Relaxed surfaces of GeGaCu6 (P4/mmm)

Miller indices refer to the conventional cell with roughly a = 3.6 Å, c = 7.4 Å. A slab's termination, or an adsorbate's site, needn't be the most stable one. Unless it was free, the lattice is the bulk crystal's, which may come from another functional.

A (112) slab (30 Cu, 5 Ga and 5 Ge atoms), relaxed in r2SCAN:
40
Lattice="5.1737 0 0 0 8.9592 0 0 0 22.5906" pbc="T T F"
Ga 0 1.522 6.949
Ge 0 6.034 6.919
Cu 2.587 1.513 7.088
Cu 1.283 3.743 7.1
Cu 3.891 3.743 7.1
Cu 2.587 6.018 7.053
Cu 1.289 8.234 7.098
Cu 3.884 8.234 7.098
Ge 2.587 4.49 9.135
Cu 0 0.007 9.19
Ga 2.587 0.007 9.159
Cu 1.28 2.242 9.203
Cu 3.893 2.242 9.203
Cu 0 4.512 9.18
Cu 1.278 6.721 9.19
Cu 3.896 6.721 9.19
Cu 1.302 0.738 11.291
Cu 3.872 0.738 11.291
Ge 0 2.984 11.295
Cu 2.587 2.984 11.295
Cu 1.302 5.23 11.3
Cu 3.872 5.23 11.3
Ga 0 7.463 11.295
Cu 2.587 7.463 11.295
Cu 0 1.456 13.411
Cu 1.28 3.725 13.388
Cu 3.893 3.725 13.388
Cu 0 5.96 13.401
Ga 2.587 5.961 13.432
Cu 1.278 8.206 13.4
Cu 3.896 8.206 13.4
Ge 2.587 1.477 13.456
Cu 1.283 2.224 15.49
Cu 3.891 2.224 15.49
Cu 2.587 4.454 15.503
Cu 1.289 6.693 15.493
Cu 3.884 6.693 15.493
Cu 2.587 8.909 15.538
Ga 0 4.445 15.641
Ge 0 8.892 15.671

A (113) slab (72 Cu, 12 Ga and 12 Ge atoms), relaxed in r2SCAN:
96
Lattice="5.1737 0 0 0 21.3285 0 0 0 24.7856" pbc="T T F"
Ge 2.587 19.984 7.161
Cu 0 19.89 7.262
Cu 1.286 0.682 7.6
Cu 3.888 0.682 7.6
Cu 1.276 11.276 7.737
Cu 3.898 11.276 7.737
Ga 0 13.416 7.807
Ga 2.587 2.799 7.879
Cu 0 2.776 8.038
Cu 2.587 13.374 7.971
Cu 1.307 4.879 8.433
Cu 3.867 4.879 8.433
Cu 1.292 15.487 8.406
Cu 3.882 15.487 8.406
Ge 0 17.632 8.627
Ge 2.587 7.066 8.694
Cu 2.587 17.701 8.668
Cu 0 7.022 8.793
Cu 1.289 9.149 9.2
Cu 3.884 9.149 9.2
Cu 1.307 19.793 9.356
Cu 3.867 19.793 9.356
Cu 2.587 0.647 9.762
Ga 0 0.691 9.758
Cu 0 11.271 9.821
Ga 2.587 11.314 9.794
Cu 1.315 2.851 10.229
Cu 3.859 2.851 10.229
Cu 1.282 13.5 10.174
Cu 3.892 13.5 10.174
Ge 2.587 15.73 10.548
Ge 0 5.055 10.571
Cu 2.587 5.072 10.626
Cu 0 15.691 10.622
Cu 1.308 7.243 11.03
Cu 3.865 7.243 11.03
Cu 1.279 17.866 11.005
Cu 3.895 17.866 11.005
Ga 0 9.386 11.489
Cu 2.587 9.404 11.511
Cu 0 20.077 11.528
Ga 2.587 20.061 11.552
Cu 1.294 0.922 11.966
Cu 3.88 0.922 11.966
Cu 1.301 11.587 11.978
Cu 3.873 11.587 11.978
Cu 0 3.121 12.413
Ge 2.587 3.151 12.423
Ge 0 13.781 12.363
Cu 2.587 13.812 12.372
Cu 1.286 5.345 12.807
Cu 3.888 5.345 12.807
Cu 1.293 16.01 12.819
Cu 3.881 16.01 12.819
Ga 0 18.2 13.233
Cu 0 7.529 13.275
Ga 2.587 7.547 13.296
Cu 2.587 18.184 13.257
Cu 1.279 9.69 13.756
Cu 3.895 9.69 13.756
Cu 1.308 20.395 13.78
Cu 3.866 20.395 13.78
Ge 0 1.203 14.237
Cu 2.587 1.241 14.164
Cu 0 11.86 14.159
Ge 2.587 11.877 14.215
Cu 1.305 3.433 14.612
Cu 3.869 3.433 14.612
Cu 1.272 14.082 14.556
Cu 3.902 14.082 14.556
Ga 0 5.619 14.992
Cu 2.587 5.662 14.964
Ga 2.587 16.241 15.028
Cu 0 16.286 15.023
Cu 1.28 18.468 15.429
Cu 3.894 18.468 15.429
Cu 1.297 7.783 15.586
Cu 3.876 7.783 15.586
Cu 2.587 9.91 15.993
Ge 0 9.866 16.092
Cu 0 20.56 16.118
Ge 2.587 20.629 16.159
Cu 1.295 1.446 16.38
Cu 3.879 1.446 16.38
Cu 1.28 12.053 16.353
Cu 3.894 12.053 16.353
Cu 2.587 14.156 16.748
Cu 0 3.558 16.815
Ga 0 14.133 16.907
Ga 2.587 3.516 16.979
Cu 1.311 5.656 17.049
Cu 3.862 5.656 17.049
Cu 1.301 16.25 17.186
Cu 3.873 16.25 17.186
Cu 2.587 18.371 17.523
Ge 0 18.277 17.624

A (111) slab (60 Cu, 10 Ga and 10 Ge atoms), relaxed in r2SCAN:
80
Lattice="5.1737 0 0 0 15.5165 0 0 0 26.3342" pbc="T T F"
Ga 0 2.462 7.14
Cu 2.587 2.421 7.196
Cu 1.287 0.373 7.768
Cu 3.887 0.373 7.768
Cu 1.299 8.054 7.865
Cu 3.875 8.054 7.865
Ge 2.587 5.957 8.07
Ge 0 13.785 8.148
Cu 0 5.965 8.206
Cu 2.587 13.817 8.285
Cu 1.291 3.88 8.812
Cu 3.883 3.88 8.812
Cu 1.29 11.718 8.891
Cu 3.883 11.718 8.891
Ga 0 9.598 9.314
Cu 2.587 9.561 9.399
Cu 0 1.714 9.627
Ga 2.587 1.726 9.557
Cu 1.306 7.308 10.156
Cu 3.868 7.308 10.156
Cu 1.281 15.083 10.177
Cu 3.893 15.083 10.177
Cu 2.587 5.171 10.631
Ge 0 5.143 10.672
Ge 2.587 12.931 10.71
Cu 0 12.966 10.735
Cu 1.291 10.778 11.306
Cu 3.883 10.778 11.306
Cu 1.301 3.023 11.364
Cu 3.873 3.023 11.364
Cu 0 8.639 11.852
Ga 2.587 8.638 11.9
Ga 0 0.853 12.032
Cu 2.587 0.858 11.979
Cu 1.297 6.456 12.532
Cu 3.876 6.456 12.532
Cu 1.293 14.228 12.605
Cu 3.88 14.228 12.605
Cu 0 4.308 13.167
Ge 2.587 4.308 13.167
Ge 0 12.066 13.167
Cu 2.587 12.066 13.167
Cu 1.293 9.905 13.729
Cu 3.88 9.905 13.729
Cu 1.297 2.16 13.802
Cu 3.876 2.16 13.802
Ga 0 7.763 14.302
Cu 2.587 7.758 14.355
Ga 2.587 15.494 14.434
Cu 0 15.494 14.482
Cu 1.301 5.593 14.97
Cu 3.873 5.593 14.97
Cu 1.291 13.355 15.028
Cu 3.883 13.355 15.028
Cu 0 11.166 15.599
Ge 2.587 11.201 15.624
Cu 2.587 3.445 15.704
Ge 0 3.473 15.662
Cu 1.306 1.308 16.178
Cu 3.868 1.308 16.178
Cu 1.281 9.05 16.157
Cu 3.893 9.05 16.157
Cu 0 6.902 16.707
Ga 2.587 6.89 16.777
Cu 2.587 14.571 16.935
Ga 0 14.534 17.02
Cu 1.29 12.414 17.443
Cu 3.883 12.414 17.443
Cu 1.291 4.736 17.522
Cu 3.883 4.736 17.522
Cu 2.587 10.315 18.049
Cu 0 2.651 18.128
Ge 0 10.347 18.186
Ge 2.587 2.659 18.264
Cu 1.299 0.562 18.469
Cu 3.875 0.562 18.469
Cu 1.287 8.243 18.566
Cu 3.887 8.243 18.566
Cu 2.587 6.195 19.138
Ga 0 6.154 19.194

A (001) slab (12 Cu, 2 Ga and 2 Ge atoms), relaxed in r2SCAN with the first 8 atoms held:
16
Lattice="3.6584 0 0 0 3.6584 0 0 0 26.9375" pbc="T T F"
Cu 1.829 0 10.722
Cu 0 1.829 10.722
Ge 0 0 12.553
Cu 1.829 1.829 12.553
Cu 1.829 0 14.384
Cu 0 1.829 14.384
Cu 0 0 16.21
Ga 1.829 1.829 16.21
Cu 1.829 0 7.188
Cu 0 1.829 7.188
Cu 0 0 8.904
Ga 1.829 1.829 8.911
Cu 1.829 0 18.027
Cu 0 1.829 18.027
Cu 1.829 1.829 19.781
Ge 0 0 19.894

A (112) slab (24 Cu, 4 Ga and 4 Ge atoms), relaxed in RPBE:
32
Lattice="5.2967 0 0 0 9.2103 0 0 0 20.6455" pbc="T T F"
Ga 0 1.613 6.933
Ge 0 6.245 6.934
Cu 2.648 1.6 7.072
Cu 1.313 3.884 7.075
Cu 3.983 3.884 7.075
Cu 2.648 6.225 7.05
Cu 1.31 8.508 7.11
Cu 3.986 8.508 7.11
Ga 2.648 0.065 9.2
Ge 2.648 4.643 9.166
Cu 0 4.674 9.212
Cu 1.297 6.952 9.24
Cu 4 6.952 9.24
Cu 0 0.064 9.293
Cu 1.305 2.357 9.274
Cu 3.992 2.357 9.274
Cu 1.352 0.807 11.405
Cu 3.945 0.807 11.405
Cu 2.648 3.085 11.433
Cu 1.344 5.402 11.372
Cu 3.953 5.402 11.372
Ga 0 7.695 11.445
Cu 2.648 7.696 11.352
Ge 0 3.116 11.48
Cu 1.338 8.462 13.535
Cu 3.959 8.462 13.535
Cu 0 1.535 13.595
Cu 1.335 3.875 13.57
Cu 3.962 3.875 13.57
Cu 0 6.159 13.574
Ge 2.648 1.515 13.711
Ga 2.648 6.146 13.712

A (112) slab with H added as an adsorbate (48 Cu, 8 Ga, 8 Ge and 1 H atoms), relaxed in RPBE with the first 32 atoms held:
65
Lattice="-10.5934 0 0 -5.2967 -9.2103 0 0 0 20.6455" pbc="T T F"
Ga -10.593 -7.597 5.683
Ga -5.297 -7.597 5.683
Ge -10.593 -2.965 5.684
Ge -5.297 -2.965 5.684
Cu -13.242 -7.61 5.822
Cu -7.945 -7.61 5.822
Cu -11.907 -5.326 5.825
Cu -9.28 -5.326 5.825
Cu -6.61 -5.326 5.825
Cu -3.983 -5.326 5.825
Cu -7.945 -2.986 5.8
Cu -2.648 -2.986 5.8
Cu -9.283 -0.703 5.86
Cu -6.607 -0.703 5.86
Cu -3.986 -0.703 5.86
Cu -1.31 -0.703 5.86
Ge -7.945 -4.567 7.916
Ge -2.648 -4.567 7.916
Ga -13.242 -9.146 7.95
Cu -10.593 -9.147 8.043
Ga -7.945 -9.146 7.95
Cu -5.297 -9.147 8.043
Cu -11.898 -6.853 8.024
Cu -9.289 -6.853 8.024
Cu -6.601 -6.853 8.024
Cu -3.992 -6.853 8.024
Cu -10.593 -4.536 7.962
Cu -5.297 -4.536 7.962
Cu -11.89 -2.258 7.99
Cu -9.297 -2.258 7.99
Cu -6.593 -2.258 7.99
Cu -4 -2.258 7.99
Cu -14.547 -8.396 10.144
Cu -6.64 -8.396 10.144
Cu -11.941 -3.807 10.099
Cu -9.246 -3.807 10.099
Cu -7.924 -1.503 10.124
Ga -5.297 -1.511 10.143
Cu -2.67 -1.503 10.124
Cu -11.941 -8.414 10.178
Cu -9.246 -8.414 10.178
Cu -13.245 -6.119 10.174
Ge -10.593 -6.084 10.187
Cu -7.941 -6.119 10.174
Ge -5.297 -6.072 10.185
Cu -6.627 -3.779 10.16
Cu -3.966 -3.779 10.16
Ga -10.593 -1.516 10.187
Cu -5.297 -7.669 12.331
Cu -10.593 -7.629 12.336
Cu -11.923 -5.344 12.29
Cu -9.264 -5.344 12.29
Cu -6.628 -5.329 12.297
Cu -3.965 -5.329 12.297
Cu -10.593 -3.055 12.308
Cu -9.252 -0.748 12.278
Cu -1.342 -0.748 12.278
Ga -7.987 -3.07 12.436
Ga -2.606 -3.07 12.436
Cu -5.297 -3.037 12.405
Cu -6.631 -0.741 12.354
Cu -3.963 -0.741 12.354
Ge -13.249 -7.702 12.464
Ge -7.937 -7.702 12.464
H -5.297 -1.46 13.213

A (112) slab with H added as an adsorbate (48 Cu, 8 Ga, 8 Ge and 1 H atoms), relaxed in RPBE with the first 32 atoms held:
65
Lattice="-10.5934 0 0 -5.2967 -9.2103 0 0 0 20.6455" pbc="T T F"
Ga -10.593 -7.597 5.683
Ga -5.297 -7.597 5.683
Ge -10.593 -2.965 5.684
Ge -5.297 -2.965 5.684
Cu -13.242 -7.61 5.822
Cu -7.945 -7.61 5.822
Cu -11.907 -5.326 5.825
Cu -9.28 -5.326 5.825
Cu -6.61 -5.326 5.825
Cu -3.983 -5.326 5.825
Cu -7.945 -2.986 5.8
Cu -2.648 -2.986 5.8
Cu -9.283 -0.703 5.86
Cu -6.607 -0.703 5.86
Cu -3.986 -0.703 5.86
Cu -1.31 -0.703 5.86
Ge -7.945 -4.567 7.916
Ge -2.648 -4.567 7.916
Ga -13.242 -9.146 7.95
Cu -10.593 -9.147 8.043
Ga -7.945 -9.146 7.95
Cu -5.297 -9.147 8.043
Cu -11.898 -6.853 8.024
Cu -9.289 -6.853 8.024
Cu -6.601 -6.853 8.024
Cu -3.992 -6.853 8.024
Cu -10.593 -4.536 7.962
Cu -5.297 -4.536 7.962
Cu -11.89 -2.258 7.99
Cu -9.297 -2.258 7.99
Cu -6.593 -2.258 7.99
Cu -4 -2.258 7.99
Cu -14.54 -8.403 10.147
Cu -6.647 -8.403 10.147
Cu -11.933 -3.812 10.106
Cu -9.254 -3.812 10.106
Cu -6.643 -3.805 10.124
Cu -3.95 -3.805 10.124
Cu -7.95 -1.508 10.083
Cu -2.644 -1.508 10.083
Cu -11.946 -8.403 10.161
Cu -9.241 -8.403 10.161
Cu -13.266 -6.117 10.214
Ge -10.593 -6.09 10.203
Cu -7.921 -6.117 10.214
Ge -5.297 -6.079 10.176
Ga -10.593 -1.521 10.181
Ga -5.297 -1.547 10.203
Cu -10.593 -7.677 12.345
Cu -5.297 -7.71 12.31
Cu -11.924 -5.341 12.304
Cu -9.263 -5.341 12.304
Cu -10.593 -3.046 12.311
Cu -6.628 -0.769 12.285
Cu -3.965 -0.769 12.285
Cu -9.254 -0.743 12.277
Cu -1.34 -0.743 12.277
Cu -6.643 -5.353 12.359
Cu -3.95 -5.353 12.359
Cu -5.297 -3.062 12.409
Ga -7.986 -3.039 12.427
Ga -2.608 -3.039 12.427
Ge -13.23 -7.713 12.482
Ge -7.957 -7.713 12.482
H -5.297 -4.675 13.207

A (112) slab with H added as an adsorbate (48 Cu, 8 Ga, 8 Ge and 1 H atoms), relaxed in RPBE with the first 32 atoms held:
65
Lattice="-10.5934 0 0 -5.2967 -9.2103 0 0 0 20.6455" pbc="T T F"
Ga -10.593 -7.597 5.683
Ga -5.297 -7.597 5.683
Ge -10.593 -2.965 5.684
Ge -5.297 -2.965 5.684
Cu -13.242 -7.61 5.822
Cu -7.945 -7.61 5.822
Cu -11.907 -5.326 5.825
Cu -9.28 -5.326 5.825
Cu -6.61 -5.326 5.825
Cu -3.983 -5.326 5.825
Cu -7.945 -2.986 5.8
Cu -2.648 -2.986 5.8
Cu -9.283 -0.703 5.86
Cu -6.607 -0.703 5.86
Cu -3.986 -0.703 5.86
Cu -1.31 -0.703 5.86
Ge -7.945 -4.567 7.916
Ge -2.648 -4.567 7.916
Ga -13.242 -9.146 7.95
Cu -10.593 -9.147 8.043
Ga -7.945 -9.146 7.95
Cu -5.297 -9.147 8.043
Cu -11.898 -6.853 8.024
Cu -9.289 -6.853 8.024
Cu -6.601 -6.853 8.024
Cu -3.992 -6.853 8.024
Cu -10.593 -4.536 7.962
Cu -5.297 -4.536 7.962
Cu -11.89 -2.258 7.99
Cu -9.297 -2.258 7.99
Cu -6.593 -2.258 7.99
Cu -4 -2.258 7.99
Cu -11.949 -8.41 10.137
Cu -9.238 -8.41 10.137
Ge -5.297 -6.081 10.108
Cu -11.935 -3.812 10.106
Cu -9.252 -3.812 10.106
Cu -6.64 -3.819 10.148
Cu -3.954 -3.819 10.148
Cu -7.953 -1.515 10.094
Cu -2.64 -1.515 10.094
Cu -14.559 -8.386 10.186
Cu -6.628 -8.386 10.186
Cu -13.261 -6.125 10.221
Ge -10.593 -6.088 10.215
Cu -7.926 -6.125 10.221
Ga -10.593 -1.521 10.182
Ga -5.297 -1.525 10.17
Cu -10.593 -7.692 12.333
Cu -11.932 -5.343 12.309
Cu -9.255 -5.343 12.309
Cu -10.593 -3.051 12.311
Cu -5.297 -3.011 12.31
Cu -6.634 -0.768 12.272
Cu -3.96 -0.768 12.272
Cu -9.261 -0.741 12.283
Cu -1.333 -0.741 12.283
Ge -13.194 -7.735 12.444
Ge -7.993 -7.735 12.444
Cu -5.297 -7.656 12.422
Cu -6.621 -5.338 12.358
Cu -3.972 -5.338 12.358
Ga -7.955 -3.062 12.46
Ga -2.638 -3.062 12.46
H -5.297 -6.054 13.21

A (112) slab with S added as an adsorbate (48 Cu, 8 Ga, 8 Ge and 1 S atoms), relaxed in RPBE with the first 32 atoms held:
65
Lattice="-10.5934 0 0 -5.2967 -9.2103 0 0 0 20.6455" pbc="T T F"
Ga -10.593 -7.597 5.683
Ga -5.297 -7.597 5.683
Ge -10.593 -2.965 5.684
Ge -5.297 -2.965 5.684
Cu -13.242 -7.61 5.822
Cu -7.945 -7.61 5.822
Cu -11.907 -5.326 5.825
Cu -9.28 -5.326 5.825
Cu -6.61 -5.326 5.825
Cu -3.983 -5.326 5.825
Cu -7.945 -2.986 5.8
Cu -2.648 -2.986 5.8
Cu -9.283 -0.703 5.86
Cu -6.607 -0.703 5.86
Cu -3.986 -0.703 5.86
Cu -1.31 -0.703 5.86
Ge -7.945 -4.567 7.916
Ge -2.648 -4.567 7.916
Ga -13.242 -9.146 7.95
Cu -10.593 -9.147 8.043
Ga -7.945 -9.146 7.95
Cu -5.297 -9.147 8.043
Cu -11.898 -6.853 8.024
Cu -9.289 -6.853 8.024
Cu -6.601 -6.853 8.024
Cu -3.992 -6.853 8.024
Cu -10.593 -4.536 7.962
Cu -5.297 -4.536 7.962
Cu -11.89 -2.258 7.99
Cu -9.297 -2.258 7.99
Cu -6.593 -2.258 7.99
Cu -4 -2.258 7.99
Cu -14.551 -8.383 10.136
Cu -6.636 -8.383 10.136
Cu -13.243 -6.1 10.147
Cu -7.944 -6.1 10.147
Cu -11.934 -3.811 10.088
Cu -9.253 -3.811 10.088
Cu -7.92 -1.494 10.133
Cu -2.673 -1.494 10.133
Cu -11.946 -8.409 10.192
Cu -9.24 -8.409 10.192
Ge -10.593 -6.099 10.189
Ge -5.297 -6.067 10.177
Cu -6.616 -3.761 10.179
Cu -3.978 -3.761 10.179
Ga -10.593 -1.524 10.163
Ga -5.297 -1.489 10.207
Cu -5.297 -7.645 12.336
Cu -11.916 -5.346 12.294
Cu -9.27 -5.346 12.294
Cu -6.639 -5.335 12.285
Cu -3.955 -5.335 12.285
Cu -10.593 -3.047 12.311
Cu -9.288 -0.725 12.251
Cu -1.305 -0.725 12.251
Cu -10.593 -7.625 12.357
Ga -8.01 -3.072 12.411
Ga -2.584 -3.072 12.411
Cu -6.712 -0.674 12.396
Cu -3.881 -0.674 12.396
Ge -13.283 -7.637 12.456
Ge -7.904 -7.637 12.456
Cu -5.297 -3.094 12.468
S -5.297 -1.407 13.987

A (112) slab with S added as an adsorbate (48 Cu, 8 Ga, 8 Ge and 1 S atoms), relaxed in RPBE with the first 32 atoms held:
65
Lattice="-10.5934 0 0 -5.2967 -9.2103 0 0 0 20.6455" pbc="T T F"
Ga -10.593 -7.597 5.683
Ga -5.297 -7.597 5.683
Ge -10.593 -2.965 5.684
Ge -5.297 -2.965 5.684
Cu -13.242 -7.61 5.822
Cu -7.945 -7.61 5.822
Cu -11.907 -5.326 5.825
Cu -9.28 -5.326 5.825
Cu -6.61 -5.326 5.825
Cu -3.983 -5.326 5.825
Cu -7.945 -2.986 5.8
Cu -2.648 -2.986 5.8
Cu -9.283 -0.703 5.86
Cu -6.607 -0.703 5.86
Cu -3.986 -0.703 5.86
Cu -1.31 -0.703 5.86
Ge -7.945 -4.567 7.916
Ge -2.648 -4.567 7.916
Ga -13.242 -9.146 7.95
Cu -10.593 -9.147 8.043
Ga -7.945 -9.146 7.95
Cu -5.297 -9.147 8.043
Cu -11.898 -6.853 8.024
Cu -9.289 -6.853 8.024
Cu -6.601 -6.853 8.024
Cu -3.992 -6.853 8.024
Cu -10.593 -4.536 7.962
Cu -5.297 -4.536 7.962
Cu -11.89 -2.258 7.99
Cu -9.297 -2.258 7.99
Cu -6.593 -2.258 7.99
Cu -4 -2.258 7.99
Cu -11.948 -8.406 10.132
Cu -9.239 -8.406 10.132
Cu -11.928 -3.8 10.102
Cu -9.259 -3.8 10.102
Cu -7.961 -1.489 10.069
Cu -2.633 -1.489 10.069
Cu -14.554 -8.391 10.162
Cu -6.633 -8.391 10.162
Cu -13.266 -6.116 10.215
Ge -10.593 -6.096 10.164
Cu -7.921 -6.116 10.215
Ge -5.297 -6.052 10.169
Cu -6.65 -3.801 10.167
Cu -3.943 -3.801 10.167
Ga -5.297 -1.558 10.207
Ga -10.593 -1.511 10.182
Cu -10.593 -7.673 12.316
Cu -5.297 -7.687 12.323
Cu -11.876 -5.313 12.273
Cu -9.311 -5.313 12.273
Cu -10.593 -3.014 12.332
Cu -9.271 -0.713 12.293
Cu -6.644 -0.748 12.256
Cu -3.949 -0.748 12.256
Cu -1.323 -0.713 12.293
Cu -6.762 -5.43 12.399
Cu -3.832 -5.43 12.399
Ga -8.021 -2.994 12.408
Ga -2.572 -2.994 12.408
Ge -13.188 -7.735 12.457
Ge -7.999 -7.735 12.457
Cu -5.297 -2.972 12.451
S -5.297 -4.707 13.928

A (112) slab with S added as an adsorbate (48 Cu, 8 Ga, 8 Ge and 1 S atoms), relaxed in RPBE with the first 32 atoms held:
65
Lattice="-10.5934 0 0 -5.2967 -9.2103 0 0 0 20.6455" pbc="T T F"
Ga -10.593 -7.597 5.683
Ga -5.297 -7.597 5.683
Ge -10.593 -2.965 5.684
Ge -5.297 -2.965 5.684
Cu -13.242 -7.61 5.822
Cu -7.945 -7.61 5.822
Cu -11.907 -5.326 5.825
Cu -9.28 -5.326 5.825
Cu -6.61 -5.326 5.825
Cu -3.983 -5.326 5.825
Cu -7.945 -2.986 5.8
Cu -2.648 -2.986 5.8
Cu -9.283 -0.703 5.86
Cu -6.607 -0.703 5.86
Cu -3.986 -0.703 5.86
Cu -1.31 -0.703 5.86
Ge -7.945 -4.567 7.916
Ge -2.648 -4.567 7.916
Ga -13.242 -9.146 7.95
Cu -10.593 -9.147 8.043
Ga -7.945 -9.146 7.95
Cu -5.297 -9.147 8.043
Cu -11.898 -6.853 8.024
Cu -9.289 -6.853 8.024
Cu -6.601 -6.853 8.024
Cu -3.992 -6.853 8.024
Cu -10.593 -4.536 7.962
Cu -5.297 -4.536 7.962
Cu -11.89 -2.258 7.99
Cu -9.297 -2.258 7.99
Cu -6.593 -2.258 7.99
Cu -4 -2.258 7.99
Cu -14.539 -8.402 10.147
Cu -9.241 -8.384 10.144
Cu -13.248 -6.12 10.149
Cu -7.928 -6.102 10.135
Cu -6.637 -3.792 10.103
Cu -3.942 -3.791 10.115
Cu -7.956 -1.494 10.09
Cu -2.644 -1.515 10.142
Cu -11.938 -8.389 10.16
Cu -6.641 -8.416 10.194
Ge -10.582 -6.071 10.178
Ge -5.294 -6.069 10.181
Cu -11.934 -3.777 10.198
Cu -9.27 -3.77 10.177
Ga -10.615 -1.509 10.191
Ga -5.311 -1.511 10.165
Cu -4.018 -0.712 12.234
Cu -10.589 -7.663 12.349
Cu -5.243 -7.604 12.324
Cu -11.92 -5.412 12.257
Cu -9.219 -5.374 12.276
Cu -3.967 -5.357 12.306
Cu -6.611 -5.331 12.287
Cu -5.32 -3.047 12.326
Cu -9.204 -0.705 12.257
Cu -6.632 -0.737 12.285
Cu -10.455 -3.095 12.404
Ga -7.881 -3.061 12.435
Cu -1.34 -0.572 12.376
Ge -13.221 -7.685 12.494
Ge -7.951 -7.614 12.458
Ga -2.805 -3.135 12.527
S -11.826 -2.191 13.965
